Relaxed point defects in InLiMg14S16 (I4/mmm)

Each is one defect in a periodic cell, named by the atoms that it adds and removes. Nearby atoms may have rearranged, and its site needn't be the most stable one. Unless it was free, the lattice is the bulk crystal's, which may come from another functional.

One In vacancy (InLi2Mg28S32, charge -2, atomic moments summing to 0.7 μB), loosely relaxed in r2SCAN:
63
Lattice="0 0 -10.4266 10.4441 0 0 0 -10.4441 0" pbc="T T T"
Mg 0.002 -7.875 -7.871
Mg 5.222 -7.849 -7.891
Mg 2.589 -5.223 -7.886
Mg 7.858 -5.224 -7.891
Mg 0 -2.556 -7.868
Mg 5.222 -2.58 -7.887
Mg 2.564 -0.001 -7.868
Mg 7.882 -0.003 -7.87
S 5.223 -10.435 -7.787
S 10.442 -10.434 -7.772
S 2.622 -7.827 -7.806
S 7.824 -7.826 -7.806
S 0.002 -5.215 -7.788
S 5.223 -5.212 -7.772
S 2.619 -2.621 -7.809
S 7.825 -2.624 -7.806
S 2.666 -10.436 -5.22
S 7.781 -10.432 -5.218
Mg 2.555 -7.881 -5.214
Mg 7.887 -7.878 -5.212
S -0.001 -7.779 -5.218
S 5.221 -7.842 -5.22
Mg 0.002 -5.221 -5.215
S 2.613 -5.213 -5.22
In 5.223 -5.228 -5.214
S 7.836 -5.21 -5.219
S 0.002 -2.664 -5.22
S 5.224 -2.62 -5.221
Mg 2.559 -2.55 -5.217
Mg 7.89 -2.546 -5.214
Li 0.001 0.001 -5.221
Mg 5.224 -0.007 -5.215
S 0.005 -10.441 -2.664
S 5.224 -5.211 -2.657
S 5.224 -10.433 -2.641
Mg 0.002 -7.874 -2.57
S 2.62 -7.828 -2.622
Mg 5.224 -7.846 -2.553
S 7.826 -7.83 -2.618
S 0.001 -5.214 -2.642
Mg 7.857 -5.227 -2.551
Mg 0 -2.558 -2.566
S 2.622 -2.626 -2.623
S 7.823 -2.625 -2.622
Mg 2.567 -0.003 -2.567
Mg 7.882 -0.005 -2.571
Mg 2.589 -5.226 -2.547
Mg 5.223 -2.579 -2.548
S 2.705 -10.437 -0.008
S 7.742 -10.436 -0.004
Mg 2.583 -7.856 -0.001
Mg 7.866 -7.857 0
S 5.223 -7.843 -0.009
S 0.001 -7.741 -0.004
Mg 0.001 -5.221 -0.002
S 2.604 -5.216 -0.004
Li 5.224 -5.223 -0.002
S 7.842 -5.214 -0.008
S 0.002 -2.704 -0.008
Mg 2.582 -2.573 -0.002
S 5.225 -2.606 -0.005
Mg 7.864 -2.575 -0.001
Mg 5.223 -0.002 -0.002

One interstitial S atom (In2Li2Mg28S33, charge -2), loosely relaxed in r2SCAN:
65
Lattice="0 0 -10.4266 10.4441 0 0 0 -10.4441 0" pbc="T T T"
S 5.206 -7.921 -10.415
Mg 2.648 -7.797 -10.418
S 10.438 -7.791 -10.419
Li 5.168 -5.283 -10.416
S 2.519 -5.24 -10.415
S 7.878 -5.222 -10.386
Mg 10.434 -5.208 -10.416
S 5.221 -2.563 -10.391
S 2.647 -0.007 -10.422
Mg 5.229 -0.004 -10.421
In 10.434 -0.001 -10.421
S 8.382 -2.093 -8.355
S 5.082 -5.386 -8.001
Mg 4.983 -2.668 -7.864
S 0.087 -10.354 -7.817
Mg 2.617 -10.415 -7.765
S 2.58 -7.861 -7.812
Mg 5.151 -7.872 -7.835
S 7.824 -7.862 -7.81
Mg 0.024 -7.829 -7.762
Mg 7.772 -5.452 -7.842
Mg 2.588 -5.301 -7.828
S 10.389 -5.222 -7.814
S 2.587 -2.624 -7.804
S 5.228 -0.06 -7.816
Mg 7.809 -10.277 -7.738
Mg 0.18 -2.656 -7.717
S 7.202 -3.214 -7.198
S 5.199 -8 -5.206
Mg 2.565 -7.884 -5.19
S 10.437 -7.856 -5.205
Mg 10.424 -5.269 -5.168
S 2.445 -5.25 -5.191
In 5.224 -5.224 -5.218
S 10.401 -2.647 -5.202
S 2.592 -0.011 -5.201
Mg 5.18 -0.025 -5.173
S 7.795 -0.046 -5.209
Li 10.439 -0.008 -5.219
Mg 7.847 -7.894 -5.145
S 7.989 -5.378 -5.058
Mg 2.557 -2.601 -5.135
Mg 7.848 -2.596 -4.976
S 5.075 -2.464 -5.039
Mg 7.814 -10.414 -2.637
S 7.82 -7.858 -2.579
S 2.589 -7.85 -2.584
Mg 5.196 -7.829 -2.568
Mg 10.435 -7.832 -2.642
Mg 7.793 -5.292 -2.552
Mg 2.611 -5.243 -2.562
S 10.437 -5.237 -2.555
Mg 0.026 -2.632 -2.636
S 2.58 -2.615 -2.576
S 7.824 -2.618 -2.573
S 0.002 -0.005 -2.613
Mg 2.616 -0.003 -2.644
S 5.209 -0.003 -2.561
Mg 5.148 -2.644 -2.544
S 5.196 -5.236 -2.429
Mg 7.747 -2.696 -0.169
S 7.798 -10.347 -0.096
S 0.097 -2.633 -0.101
Mg 7.773 -7.803 -0.026
Mg 2.638 -2.671 -0.03

One interstitial Li atom (In2Li3Mg28S32, charge +1), relaxed in r2SCAN:
65
Lattice="0 0 -10.4266 10.4441 0 0 0 -10.4441 0" pbc="T T T"
S 7.882 -5.212 -10.416
S 5.235 -2.562 -10.412
S 0.023 -10.426 -7.868
Mg 7.644 -10.314 -7.935
Mg 5.202 -7.827 -7.876
Mg 2.621 -5.24 -7.872
Mg 7.844 -5.22 -7.861
Mg 0.129 -2.792 -7.93
Mg 5.221 -2.605 -7.857
Mg 2.614 -10.44 -7.796
Mg 0.006 -7.829 -7.793
S 2.614 -7.829 -7.82
S 7.826 -7.824 -7.825
S 10.441 -5.263 -7.831
S 5.238 -5.212 -7.777
S 2.619 -2.619 -7.826
S 7.883 -2.556 -7.78
S 5.177 -0.006 -7.833
Li 9.263 -1.17 -6.399
Mg 2.585 -7.859 -5.215
Mg 7.863 -7.881 -5.21
S 5.218 -7.845 -5.224
S 10.438 -7.779 -5.218
S 7.834 -5.251 -5.216
S 2.596 -5.228 -5.225
In 5.197 -5.245 -5.211
Mg 10.441 -5.243 -5.216
S 10.436 -2.688 -5.228
Mg 2.566 -2.582 -5.214
S 5.196 -2.61 -5.216
S 2.668 -0.007 -5.219
Mg 5.201 -0.002 -5.216
S 7.751 -0.011 -5.229
Mg 7.713 -2.735 -5.088
Li 0.294 -10.159 -4.985
Mg 7.814 -10.439 -2.653
S 5.216 -5.227 -2.653
Mg 0.002 -2.633 -2.655
S 2.607 -7.836 -2.612
Mg 5.22 -7.847 -2.57
S 7.833 -7.835 -2.613
Mg 10.441 -7.813 -2.635
Mg 2.594 -5.226 -2.567
S 10.432 -5.226 -2.616
S 2.607 -2.609 -2.613
S 7.828 -2.614 -2.598
Mg 2.636 -0.001 -2.637
S 5.223 -0.009 -2.616
S 10.431 -0.015 -2.583
Mg 7.832 -5.239 -2.549
Mg 5.206 -2.609 -2.546
Mg 5.197 -10.443 -0.029
S 5.219 -7.884 -0.008
Mg 2.654 -7.791 -0.005
Mg 7.781 -7.772 -0.019
S 10.436 -7.839 -0.008
Mg 0 -5.244 -0.026
S 2.559 -5.226 -0.005
Li 5.214 -5.229 -0.007
Mg 2.673 -2.664 -0.016
Mg 7.791 -2.656 0
S 10.442 -2.618 -0.022
S 2.602 -0.01 -0.01
S 7.824 -0.002 -0.022
In 10.44 -0.003 -0.02

One interstitial Mg atom (In2Li2Mg29S32, charge +2), loosely relaxed in r2SCAN:
65
Lattice="0 0 -10.4266 10.4441 0 0 0 -10.4441 0" pbc="T T T"
S 7.881 -5.2 -10.404
S 5.246 -2.561 -10.4
Mg 7.553 -10.281 -8.026
Mg 0.161 -2.885 -8.028
S 0.073 -10.373 -7.906
Mg 5.193 -7.812 -7.885
Mg 2.635 -5.25 -7.879
Mg 7.84 -5.254 -7.865
Mg 5.187 -2.608 -7.861
Mg 2.629 -10.438 -7.815
Mg 0.008 -7.811 -7.811
S 2.618 -7.827 -7.826
S 7.817 -7.837 -7.834
S 10.433 -5.289 -7.84
S 5.254 -5.195 -7.775
S 2.602 -2.627 -7.836
S 5.149 -0.013 -7.844
S 7.949 -2.497 -7.72
Mg 9.391 -1.054 -6.256
S 7.678 -10.412 -5.202
S 5.213 -7.854 -5.231
Mg 7.843 -7.858 -5.208
Mg 2.618 -7.825 -5.235
S 10.422 -7.769 -5.229
In 5.173 -5.27 -5.215
S 7.83 -5.28 -5.227
Mg 10.438 -5.285 -5.216
S 2.587 -5.231 -5.231
S 0.034 -2.764 -5.192
Mg 2.589 -2.602 -5.212
S 5.166 -2.616 -5.229
S 2.681 -0.02 -5.231
Mg 5.162 -0.007 -5.218
Mg 7.605 -2.842 -5.056
Li 0.56 -9.895 -4.732
S 5.213 -5.23 -2.66
Mg 7.791 -10.437 -2.635
S 2.589 -7.856 -2.629
Mg 5.21 -7.851 -2.574
S 7.83 -7.834 -2.61
Mg 10.423 -7.783 -2.613
Mg 2.591 -5.236 -2.568
S 10.425 -5.228 -2.621
Mg 0.005 -2.654 -2.633
S 2.612 -2.614 -2.609
S 7.818 -2.623 -2.612
Mg 2.667 -0.02 -2.614
S 5.22 -0.017 -2.619
S 10.402 -0.036 -2.602
Mg 7.826 -5.249 -2.536
Mg 5.198 -2.617 -2.532
In 10.441 -0.001 -0.062
S 5.214 -7.891 -0.014
S 10.427 -7.854 -0.015
Mg 2.651 -7.79 -0.016
Mg 7.772 -7.758 -0.027
Mg 10.44 -5.267 -0.047
S 2.551 -5.227 -0.007
Li 5.206 -5.236 -0.01
Mg 2.686 -2.671 -0.024
Mg 7.785 -2.659 -0.029
S 10.426 -2.618 -0.049
S 2.588 -0.018 -0.018
Mg 5.176 -0.001 -0.048
S 7.827 -0.013 -0.046

One interstitial In atom (In3Li2Mg28S32, charge +3), loosely relaxed in r2SCAN:
65
Lattice="0 0 -10.4266 10.4441 0 0 0 -10.4441 0" pbc="T T T"
S 2.473 -5.303 -10.418
S 10.356 -2.665 -10.422
S 5.153 -2.633 -10.423
S 7.778 -0.089 -10.422
In 10.37 -0.074 -10.416
Mg 10.198 -7.704 -7.959
Mg 2.73 -0.243 -7.956
Mg 5.133 -7.921 -7.877
Mg 2.524 -5.308 -7.869
Mg 7.734 -5.307 -7.898
Mg 5.136 -2.708 -7.891
S 2.52 -7.923 -7.817
S 7.728 -7.909 -7.807
S 5.142 -5.303 -7.752
S 10.35 -5.258 -7.8
S 2.536 -2.714 -7.806
S 7.761 -2.68 -7.798
Mg 10.396 -2.713 -7.834
S 5.181 -0.091 -7.802
Mg 7.727 -0.051 -7.834
S 10.348 -0.101 -7.78
Li 1.226 -9.211 -6.553
S 5.171 -7.937 -5.212
Mg 7.768 -7.926 -5.209
S 10.367 -7.941 -5.233
S 2.51 -5.278 -5.21
In 5.13 -5.317 -5.214
S 7.788 -5.301 -5.213
Mg 10.389 -5.336 -5.209
Mg 2.516 -2.678 -5.21
S 5.14 -2.66 -5.22
In 7.744 -2.699 -5.211
S 10.353 -2.706 -5.204
S 2.506 -0.077 -5.236
Mg 5.109 -0.058 -5.213
S 7.737 -0.087 -5.211
Mg 2.671 -7.78 -5.055
Mg 10.234 -0.207 -5.064
S 5.153 -5.293 -2.675
S 2.531 -7.916 -2.588
S 7.766 -7.922 -2.628
Mg 10.368 -7.888 -2.62
S 10.365 -5.309 -2.634
S 2.527 -2.68 -2.628
S 7.764 -2.688 -2.629
Mg 10.398 -2.74 -2.58
Mg 2.562 -0.078 -2.623
S 5.142 -0.083 -2.637
S 10.364 -0.085 -2.602
Mg 7.71 -0.05 -2.58
Mg 5.159 -7.919 -2.543
Mg 2.527 -5.29 -2.536
Mg 7.765 -5.335 -2.537
Mg 5.115 -2.681 -2.531
S 5.143 -7.972 0.001
Mg 2.587 -7.859 -0.004
Mg 7.684 -7.859 -0.023
S 10.352 -7.926 -0.015
Li 5.131 -5.307 -0.009
S 7.814 -5.292 -0.002
Mg 10.369 -5.282 -0.025
Mg 2.585 -2.76 -0.018
Mg 7.703 -2.742 -0.004
S 2.517 -0.092 -0.017
Mg 5.16 -0.076 -0.025

One interstitial In atom (In3Li2Mg28S32, charge +1), loosely relaxed in r2SCAN:
65
Lattice="0 0 -10.4266 10.4441 0 0 0 -10.4441 0" pbc="T T T"
S 2.575 -7.871 -7.881
Mg 5.202 -7.875 -7.933
Mg 7.801 -5.261 -7.914
S 10.411 -5.271 -7.854
Mg 2.576 -5.245 -7.933
Mg 10.406 -2.726 -7.901
S 2.559 -2.642 -7.853
Mg 5.181 -2.649 -7.914
S 7.799 -2.643 -7.85
Mg 2.614 -0.041 -7.857
S 5.171 -0.038 -7.854
Mg 7.714 -0.042 -7.895
S 10.402 -0.036 -7.944
S 7.807 -7.884 -7.836
Mg 10.407 -7.825 -7.85
S 5.189 -5.264 -7.828
Mg 2.714 -7.724 -5.403
In 10.209 -0.233 -5.389
S 5.209 -7.866 -5.256
Mg 10.409 -5.28 -5.254
S 2.574 -5.233 -5.259
In 5.197 -5.241 -5.258
S 10.394 -2.808 -5.268
Mg 7.762 -2.681 -5.257
Mg 2.569 -2.626 -5.264
S 5.176 -2.642 -5.251
S 7.634 -0.05 -5.253
Mg 5.162 -0.035 -5.256
Mg 7.812 -7.871 -5.249
S 10.432 -7.743 -5.223
S 7.801 -5.266 -5.247
S 2.704 -0.007 -5.246
Li 1.227 -9.229 -4.008
S 2.544 -7.902 -2.674
S 5.175 -5.266 -2.685
S 2.573 -2.664 -2.661
S 7.799 -2.646 -2.661
Mg 5.18 -7.872 -2.596
S 7.777 -7.872 -2.649
Mg 2.57 -5.265 -2.597
Mg 7.778 -5.242 -2.587
S 10.404 -5.224 -2.643
Mg 5.205 -2.666 -2.589
Mg 10.401 -2.693 -2.64
S 5.217 -0.039 -2.643
Mg 7.747 -0.044 -2.63
S 10.39 -0.042 -2.603
Mg 10.264 -7.673 -2.509
Mg 2.777 -0.183 -2.506
S 5.179 -7.903 -0.05
S 2.54 -5.264 -0.052
S 10.409 -2.711 -0.056
In 10.405 -0.039 -0.06
Mg 2.621 -7.822 -0.044
Mg 7.734 -7.822 -0.018
S 10.406 -7.798 -0.016
Li 5.186 -5.259 -0.039
S 7.826 -5.261 -0.036
Mg 10.405 -5.247 -0.022
Mg 2.623 -2.711 -0.029
Mg 7.75 -2.697 -0.039
S 5.186 -2.621 -0.04
S 2.647 -0.039 -0.029
Mg 5.197 -0.04 -0.02
S 7.733 -0.037 -0.04

One interstitial In atom (In3Li2Mg28S32, charge +2, atomic moments summing to 0.6 μB), loosely relaxed in r2SCAN:
65
Lattice="0 0 -10.4266 10.4441 0 0 0 -10.4441 0" pbc="T T T"
S 2.57 -7.873 -7.883
Mg 5.202 -7.873 -7.932
Mg 10.402 -7.822 -7.862
Mg 7.797 -5.259 -7.914
Mg 2.571 -5.239 -7.929
Mg 10.405 -2.731 -7.899
Mg 5.183 -2.647 -7.911
S 7.807 -2.637 -7.85
Mg 2.619 -0.04 -7.863
Mg 7.71 -0.038 -7.896
S 10.404 -0.035 -7.902
S 7.806 -7.885 -7.844
S 5.183 -5.261 -7.813
S 10.408 -5.274 -7.845
S 2.556 -2.635 -7.848
S 5.169 -0.037 -7.846
Mg 2.721 -7.72 -5.414
In 10.225 -0.219 -5.387
S 5.203 -7.884 -5.257
Mg 7.793 -7.862 -5.256
Mg 10.405 -5.286 -5.26
S 2.558 -5.24 -5.258
In 5.2 -5.243 -5.256
Mg 2.583 -2.651 -5.261
Mg 7.756 -2.687 -5.259
S 10.402 -2.742 -5.262
Mg 5.159 -0.038 -5.26
S 7.701 -0.043 -5.26
S 10.422 -7.817 -5.231
S 7.814 -5.267 -5.248
S 5.176 -2.63 -5.25
S 2.627 -0.022 -5.239
Li 1.264 -9.191 -3.956
S 2.554 -7.891 -2.664
S 7.776 -7.872 -2.654
S 5.174 -5.268 -2.699
S 10.4 -5.231 -2.662
S 2.573 -2.668 -2.658
S 7.806 -2.637 -2.666
S 5.217 -0.043 -2.661
Mg 5.183 -7.874 -2.598
Mg 2.569 -5.264 -2.594
Mg 7.775 -5.237 -2.592
Mg 5.209 -2.669 -2.589
Mg 10.404 -2.701 -2.636
Mg 7.747 -0.04 -2.634
S 10.396 -0.046 -2.648
Mg 10.248 -7.67 -2.505
Mg 2.783 -0.199 -2.499
S 10.41 -2.664 -0.051
In 10.403 -0.041 -0.065
S 5.177 -7.919 -0.049
Mg 2.625 -7.818 -0.043
Mg 7.725 -7.816 -0.023
S 10.401 -7.849 -0.023
S 2.525 -5.266 -0.046
Li 5.187 -5.257 -0.039
S 7.843 -5.26 -0.041
Mg 10.406 -5.247 -0.023
Mg 2.628 -2.72 -0.023
Mg 7.742 -2.702 -0.041
S 5.184 -2.602 -0.038
S 2.595 -0.044 -0.026
Mg 5.198 -0.038 -0.022
S 7.779 -0.034 -0.044

S in place of one Li atom (In2LiMg28S33, charge +1), relaxed in r2SCAN:
64
Lattice="0 0 -10.4266 10.4441 0 0 0 -10.4441 0" pbc="T T T"
S 5.225 -7.864 -10.425
Mg 7.794 -7.784 -10.424
S 0.002 -7.726 -10.42
Mg 0.001 -5.212 -10.425
S 7.867 -5.218 -10.424
S 7.749 -0.001 -10.425
S 0.004 -0.001 -8.028
Mg 7.824 -10.442 -7.883
Mg 5.224 -7.848 -7.87
Mg 2.593 -5.217 -7.874
Mg 7.842 -5.221 -7.877
Mg 0 -2.618 -7.89
Mg 5.219 -2.599 -7.88
Mg 2.612 -10.439 -7.812
Mg 0.004 -7.83 -7.808
S 2.614 -7.829 -7.8
S 7.839 -7.84 -7.801
S 2.607 -2.604 -7.809
S 7.834 -2.603 -7.8
S 5.218 -5.221 -7.749
S 10.436 -5.194 -7.739
S 5.249 -0.002 -7.738
Mg 2.541 -7.899 -5.213
S 5.256 -7.889 -5.208
S 10.419 -7.886 -5.21
Mg 7.872 -7.811 -5.209
Mg 10.431 -5.452 -5.212
S 2.552 -5.184 -5.218
In 5.193 -5.247 -5.213
S 7.86 -5.219 -5.211
Mg 7.747 -2.694 -5.213
Mg 2.628 -2.568 -5.217
S 5.222 -2.581 -5.216
S 10.364 -2.419 -5.231
S 10.12 -0.32 -5.213
S 8.022 -0.076 -5.196
S 2.554 -0.02 -5.216
Mg 4.986 -0.009 -5.214
S 5.219 -5.223 -2.678
S 10.438 -5.192 -2.687
S 5.247 -0.004 -2.688
Mg 2.61 -10.438 -2.618
Mg 0.002 -7.828 -2.614
S 2.613 -7.828 -2.626
Mg 5.225 -7.847 -2.552
S 7.837 -7.834 -2.618
Mg 2.592 -5.217 -2.556
S 2.601 -2.603 -2.625
S 7.839 -2.608 -2.627
Mg 7.822 -10.441 -2.536
Mg 7.841 -5.222 -2.546
Mg 0 -2.617 -2.543
Mg 5.22 -2.598 -2.55
S 10.439 -10.436 -2.398
In 0.033 -10.407 -0.001
S 2.715 -10.438 -0.006
Mg 5.228 -10.438 -0.001
Mg 2.657 -7.783 0
S 2.574 -5.214 -0.002
Li 5.215 -5.225 0
Mg 7.785 -2.654 0
S 10.439 -2.691 -0.001
Mg 2.656 -2.645 -0.002
S 5.222 -2.574 -0.003

S in place of one Li atom (In2LiMg28S33, charge +3), loosely relaxed in r2SCAN:
64
Lattice="0 0 -10.4266 10.4441 0 0 0 -10.4441 0" pbc="T T T"
Li 5.208 -5.235 -10.425
Mg 10.44 -5.237 -10.415
Mg 5.206 -0.003 -10.418
In 0.003 -10.442 -10.217
Mg 7.823 -10.442 -7.873
Mg 5.222 -7.834 -7.873
Mg 2.6 -5.224 -7.874
Mg 7.837 -5.224 -7.877
Mg 0.002 -2.623 -7.869
Mg 5.219 -2.597 -7.88
Mg 2.632 -10.442 -7.779
S 5.266 -10.439 -7.769
S 7.848 -7.855 -7.817
Mg 0.004 -7.811 -7.781
S 2.599 -7.846 -7.826
S 5.219 -5.208 -7.751
S 10.437 -5.182 -7.767
S 2.589 -2.599 -7.821
S 7.851 -2.592 -7.808
S 0.002 -0.007 -7.742
Mg 2.576 -7.863 -5.226
S 5.267 -7.899 -5.214
S 10.428 -7.89 -5.201
Mg 7.861 -7.77 -5.223
Mg 10.438 -5.457 -5.214
S 2.542 -5.171 -5.222
In 5.198 -5.243 -5.218
S 7.881 -5.203 -5.212
Mg 7.745 -2.7 -5.219
Mg 2.665 -2.572 -5.223
S 5.238 -2.564 -5.223
S 10.387 -2.375 -5.168
S 8.066 -0.054 -5.16
S 2.554 -0.007 -5.207
Mg 4.978 -0.003 -5.217
S 10.188 -0.236 -4.941
S 10.384 -0.041 -2.872
S 5.226 -5.221 -2.681
S 10.438 -5.199 -2.655
Mg 2.695 0 -2.653
S 5.237 -0.001 -2.657
S 7.843 -7.86 -2.631
S 2.595 -7.848 -2.631
Mg 5.217 -7.831 -2.569
Mg 0.001 -7.741 -2.646
Mg 2.611 -5.226 -2.569
Mg 7.829 -5.229 -2.559
S 2.587 -2.603 -2.632
Mg 5.214 -2.612 -2.562
S 7.841 -2.601 -2.629
Mg 10.442 -2.72 -2.532
Mg 7.716 -0.004 -2.528
S 10.427 -7.888 -0.058
S 2.557 -0.006 -0.062
S 7.872 -10.44 -0.029
S 5.218 -7.912 -0.009
Mg 2.661 -7.774 -0.015
Mg 7.768 -7.765 -0.011
S 2.532 -5.218 -0.009
S 7.902 -5.215 -0.007
Mg 2.672 -2.668 -0.014
Mg 7.763 -2.673 -0.007
S 10.438 -2.575 -0.029
S 5.222 -2.543 -0.009

S in place of one Li atom (In2LiMg28S33, charge -1), loosely relaxed in r2SCAN:
64
Lattice="0 0 -10.4266 10.4441 0 0 0 -10.4441 0" pbc="T T T"
S 5.234 -7.901 -10.415
S 0.006 -7.817 -10.395
Mg 2.679 -7.828 -10.391
Li 5.23 -5.251 -10.421
Mg 0.011 -5.24 -10.405
S 2.591 -5.248 -10.394
Mg 2.652 -2.677 -10.425
S 2.659 -0.035 -10.425
S 10.426 -0.118 -8.037
Mg 5.203 -7.893 -7.898
S 7.754 -7.868 -7.904
Mg 7.834 -5.28 -7.887
Mg 5.213 -2.64 -7.877
S 5.184 -0.046 -7.861
Mg 10.373 -7.96 -7.785
S 2.582 -7.874 -7.791
Mg 2.589 -5.262 -7.827
S 5.214 -5.268 -7.782
S 10.435 -5.299 -7.798
S 2.607 -2.654 -7.825
S 7.819 -2.684 -7.848
Mg 10.435 -2.657 -7.796
Mg 7.802 -0.057 -7.807
Mg 2.575 -0.048 -7.776
S 9.887 -8.89 -5.506
S 7.575 -0.15 -5.268
Mg 2.812 -7.966 -5.188
Mg 7.719 -7.937 -5.246
S 5.25 -7.848 -5.207
S 7.868 -5.305 -5.218
S 2.663 -5.153 -5.18
In 5.225 -5.208 -5.204
Mg 10.419 -5.009 -5.224
S 5.225 -2.653 -5.225
Mg 2.555 -2.56 -5.209
Mg 7.875 -2.601 -5.236
S 10.433 -2.601 -5.226
Mg 5.154 -0.077 -5.234
S 2.696 -0.024 -5.209
S 0.553 -7.325 -4.847
Mg 0.013 -2.603 -2.656
Mg 7.843 -0.032 -2.726
S 7.873 -7.859 -2.627
S 5.264 -5.244 -2.631
Mg 7.882 -5.247 -2.559
S 2.631 -2.616 -2.598
Mg 5.236 -2.615 -2.567
S 7.838 -2.645 -2.622
Mg 2.628 -0.006 -2.648
S 5.233 -0.023 -2.604
S 0.011 -10.438 -2.546
S 2.729 -7.851 -2.503
Mg 5.265 -7.869 -2.511
Mg 0.063 -7.801 -2.487
S 0.024 -5.157 -2.537
Mg 2.622 -5.238 -2.539
In 0 -0.068 -0.069
Mg 7.787 -7.836 -0.021
S 7.874 -5.259 -0.007
S 0.002 -2.701 -0.014
Mg 7.797 -2.687 -0.02
S 5.224 -2.616 -0.009
Mg 5.22 -0.04 -0.018
S 7.785 -0.045 -0.037

S in place of one Li atom (In2LiMg28S33, charge +2, atomic moments summing to 0.7 μB), loosely relaxed in r2SCAN:
64
Lattice="0 0 -10.4266 10.4441 0 0 0 -10.4441 0" pbc="T T T"
Mg 7.783 -7.775 -10.424
S 10.441 -7.808 -10.421
Li 5.211 -5.23 -10.424
Mg 10.443 -5.227 -10.424
S 7.809 -0.001 -10.423
Mg 7.804 -10.442 -7.89
Mg 5.222 -7.84 -7.87
Mg 2.601 -5.219 -7.869
Mg 7.839 -5.224 -7.876
Mg 0.001 -2.633 -7.893
Mg 5.217 -2.603 -7.875
S 10.434 -0.005 -7.936
Mg 2.619 -10.439 -7.808
Mg 0.004 -7.817 -7.802
S 2.609 -7.834 -7.804
S 7.839 -7.846 -7.8
S 2.597 -2.602 -7.809
S 7.841 -2.601 -7.802
S 5.223 -5.218 -7.746
S 10.438 -5.194 -7.743
S 5.245 -0.001 -7.743
Mg 2.554 -7.885 -5.212
S 5.249 -7.895 -5.213
S 10.418 -7.902 -5.207
Mg 7.858 -7.792 -5.208
Mg 10.436 -5.461 -5.211
S 2.547 -5.19 -5.216
In 5.195 -5.247 -5.212
S 7.872 -5.21 -5.214
Mg 7.751 -2.69 -5.213
Mg 2.648 -2.581 -5.218
S 5.231 -2.57 -5.216
S 10.38 -2.375 -5.224
S 10.177 -0.263 -5.213
S 8.066 -0.06 -5.201
S 2.538 -0.021 -5.22
Mg 4.978 -0.006 -5.214
S 5.222 -5.216 -2.677
S 10.438 -5.194 -2.679
S 5.246 -0.001 -2.681
Mg 2.622 -10.438 -2.624
Mg 0.002 -7.821 -2.618
S 2.608 -7.833 -2.622
Mg 5.223 -7.838 -2.56
S 7.839 -7.845 -2.617
Mg 2.599 -5.22 -2.557
Mg 7.837 -5.225 -2.553
S 2.596 -2.603 -2.626
Mg 5.218 -2.6 -2.553
S 7.842 -2.601 -2.625
Mg 7.808 -10.441 -2.531
Mg 0 -2.635 -2.535
S 10.435 -0.005 -2.495
In 0.011 -10.43 -0.005
S 2.635 -10.442 -0.004
Mg 5.216 -10.442 0
S 5.223 -7.889 -0.002
Mg 2.661 -7.777 0
S 2.551 -5.216 0
S 7.885 -5.219 -0.002
Mg 2.664 -2.656 -0.002
Mg 7.772 -2.667 0
S 5.22 -2.556 -0.001
S 10.438 -2.633 0

S in place of one Mg atom (In2Li2Mg27S33, charge +2), loosely relaxed in r2SCAN:
64
Lattice="0 0 -10.4266 10.4441 0 0 0 -10.4441 0" pbc="T T T"
S 0 -10.402 -7.917
Mg 5.222 -7.852 -7.86
S -0.001 -5.235 -7.911
Mg 5.221 -2.6 -7.857
Mg 2.636 -10.442 -7.775
S 2.602 -7.822 -7.835
S 7.842 -7.827 -7.834
Mg 2.607 -5.221 -7.841
S 5.226 -5.225 -7.82
Mg 7.842 -5.225 -7.843
Mg 0.001 -2.639 -7.787
S 2.598 -2.619 -7.835
S 7.846 -2.62 -7.835
S 5.222 -0.004 -7.838
Mg 7.806 0.001 -7.771
Mg 0 -7.817 -7.737
Mg 10.442 -5.231 -5.424
Mg 2.582 -7.887 -5.219
Mg 7.859 -7.888 -5.217
S 5.221 -7.83 -5.22
S 10.443 -7.743 -5.199
S 2.572 -5.225 -5.199
In 5.22 -5.225 -5.233
S 7.868 -5.229 -5.201
S 0 -2.722 -5.188
Mg 2.578 -2.567 -5.217
S 5.221 -2.626 -5.216
Mg 7.867 -2.568 -5.215
Li 0 -0.012 -5.223
S 2.641 -0.004 -5.221
Mg 5.221 -0.009 -5.223
S 7.802 -0.007 -5.217
Mg -0.001 -7.893 -2.703
Mg 2.643 -0.002 -2.668
Mg 7.802 -0.003 -2.663
Mg 5.223 -7.857 -2.588
S 2.598 -7.83 -2.606
S 7.846 -7.831 -2.604
Mg 2.668 -5.227 -2.611
S 5.218 -5.228 -2.632
Mg 7.769 -5.231 -2.618
Mg 0 -2.58 -2.644
S 2.596 -2.623 -2.598
Mg 5.221 -2.596 -2.575
S 7.848 -2.628 -2.596
S 5.222 -0.004 -2.601
S 10.442 -10.427 -2.521
S 10.443 -5.261 -2.366
S 10.439 -5.407 -0.16
S 2.583 -10.421 -0.007
S 7.864 -10.429 -0.008
S 5.224 -7.854 -0.012
Mg 2.711 -7.834 -0.006
Mg 7.737 -7.839 -0.006
S 10.442 -7.582 -0.032
S 2.442 -5.255 -0.036
S 8.005 -5.263 -0.035
Li 5.215 -5.237 -0.014
S 0.004 -2.702 -0.007
Mg 2.654 -2.642 -0.001
S 5.222 -2.613 -0.004
Mg 7.789 -2.643 -0.002
In 0.002 -0.204 -0.003
Mg 5.223 -0.015 -0.003
